Relaxed structures: P63/mmc Ti2AlN(0001) on P-6m2 ZrTe(11-20)

7 cells of Ti2AlN(0001) on 2 of ZrTe(11-20), with [5-4-10] along [1-101]; the film is strained by −1.6% and −3.8% in the plane and +1.7% along its normal. The learned potential PET-MAD placed the film on the substrate, for up to three pairs of terminations. DFT then relaxed up to 6 Å on each side of the interface, with the rest of the substrate held and the rest of the film rigid, and the same atoms of each slab alone.

The interface (14 Al, 14 N, 14 Te, 28 Ti and 14 Zr atoms), relaxed in r2SCAN+rVV10:
84
Lattice="3.8735 6.5565 0 -3.8735 6.5565 0 0 0 40.32" pbc="T T F"
Te -1.938 4.064 7.365
Te 1.936 4.064 7.365
Zr -0.004 6.012 8.262
Zr -0.004 12.568 8.262
Zr 0.001 3.297 9.584
Te -1.938 7.626 9.621
Te 1.936 7.626 9.621
Zr 0.001 9.854 9.584
Te -1.937 4.335 11.509
Te 1.936 4.335 11.509
Zr 0 6.511 11.527
Zr 0 13.068 11.527
Zr 0 3.278 13.414
Te -1.937 7.649 13.414
Te 1.937 7.649 13.414
Zr 0 9.835 13.414
Te -1.933 4.36 15.316
Te 1.935 4.366 15.306
Zr 0.008 6.548 15.298
Zr 3.866 6.545 15.283
Zr 0.012 3.261 17.203
Te -1.937 7.641 17.185
Te 1.943 7.615 17.209
Zr -0.01 9.809 17.19
Zr -0.05 6.457 19.017
Zr 0.064 13.001 18.982
Te -1.937 4.153 19.149
Te 1.95 4.307 19.184
Ti 0.14 4.156 21.44
Ti 1.838 8.783 21.395
Ti 0.703 1.308 21.501
Ti 2.343 6.012 21.482
Ti -0.915 9.734 21.484
Ti -2.594 5.126 21.553
Ti -0.405 6.946 21.635
N 1.288 2.902 22.647
N -1.49 3.814 22.664
N 0.71 5.679 22.729
N 2.927 7.569 22.671
N 0.192 8.524 22.703
N -0.392 11.31 22.678
N -2.067 6.648 22.755
Ti -0.378 2.583 23.848
Ti 1.832 4.442 23.869
Ti -0.94 5.369 23.905
Ti -3.726 6.323 23.887
Ti 1.292 7.272 23.883
Ti -1.496 8.218 23.89
Ti 0.735 10.072 23.869
Al 0.739 1.339 26.142
Al 0.186 4.149 26.142
Al -2.581 5.085 26.142
Al 2.399 6.022 26.142
Al -0.368 6.959 26.142
Al 1.846 8.832 26.142
Al -0.921 9.769 26.142
Ti -0.375 2.583 28.373
Ti 1.839 4.456 28.373
Ti -0.928 5.393 28.373
Ti -3.695 6.329 28.373
Ti 1.285 7.266 28.373
Ti -1.481 8.203 28.373
Ti 0.732 10.076 28.373
N 1.282 2.891 29.564
N -1.485 3.828 29.564
N 0.728 5.701 29.564
N -2.038 6.638 29.564
N 2.942 7.574 29.564
N 0.175 8.511 29.564
N -0.378 11.321 29.564
Ti 0.725 1.327 30.756
Ti 0.171 4.137 30.756
Ti -2.595 5.074 30.756
Ti 2.385 6.011 30.756
Ti -0.382 6.947 30.756
Ti 1.831 8.821 30.756
Ti -0.935 9.757 30.756
Al -0.386 2.568 33.005
Al 1.828 4.442 33.005
Al -0.939 5.378 33.005
Al -3.706 6.315 33.005
Al 1.274 7.252 33.005
Al -1.493 8.188 33.005
Al 0.721 10.062 33.005

The strained slab of P63/mmc Ti2AlN(0001) alone (14 Al, 14 N and 28 Ti atoms), relaxed in r2SCAN+rVV10:
56
Lattice="3.8735 6.5565 0 -3.8735 6.5565 0 0 0 25.6" pbc="T T F"
Ti 0.72 1.302 7.058
Ti 0.167 4.112 7.058
Ti -2.6 5.049 7.058
Ti 2.38 5.986 7.058
Ti -0.387 6.922 7.058
Ti 1.827 8.796 7.058
Ti -0.94 9.732 7.058
N 1.277 2.866 8.224
N -1.49 3.803 8.224
N 0.724 5.676 8.224
N -2.043 6.612 8.224
N 2.937 7.549 8.224
N 0.17 8.486 8.224
N -0.383 11.296 8.224
Ti -0.38 2.556 9.413
Ti 1.833 4.429 9.413
Ti -0.934 5.365 9.413
Ti -3.7 6.302 9.413
Ti 1.28 7.239 9.413
Ti -1.487 8.175 9.413
Ti 0.726 10.049 9.413
Al 0.739 1.314 11.68
Al 0.185 4.124 11.68
Al -2.581 5.061 11.68
Al 2.399 5.998 11.68
Al -0.368 6.934 11.68
Al 1.846 8.808 11.68
Al -0.921 9.744 11.68
Ti -0.375 2.558 13.91
Ti 1.839 4.432 13.91
Ti -0.928 5.368 13.91
Ti -3.695 6.305 13.91
Ti 1.285 7.241 13.91
Ti -1.481 8.178 13.91
Ti 0.732 10.052 13.91
N 1.282 2.867 15.101
N -1.485 3.804 15.101
N 0.728 5.677 15.101
N -2.038 6.613 15.101
N 2.942 7.55 15.101
N 0.175 8.487 15.101
N -0.378 11.297 15.101
Ti 0.725 1.303 16.293
Ti 0.171 4.113 16.293
Ti -2.596 5.05 16.293
Ti 2.385 5.986 16.293
Ti -0.382 6.923 16.293
Ti 1.831 8.796 16.293
Ti -0.936 9.733 16.293
Al -0.386 2.544 18.543
Al 1.827 4.417 18.543
Al -0.939 5.354 18.543
Al -3.706 6.291 18.543
Al 1.274 7.227 18.543
Al -1.493 8.164 18.543
Al 0.721 10.037 18.543
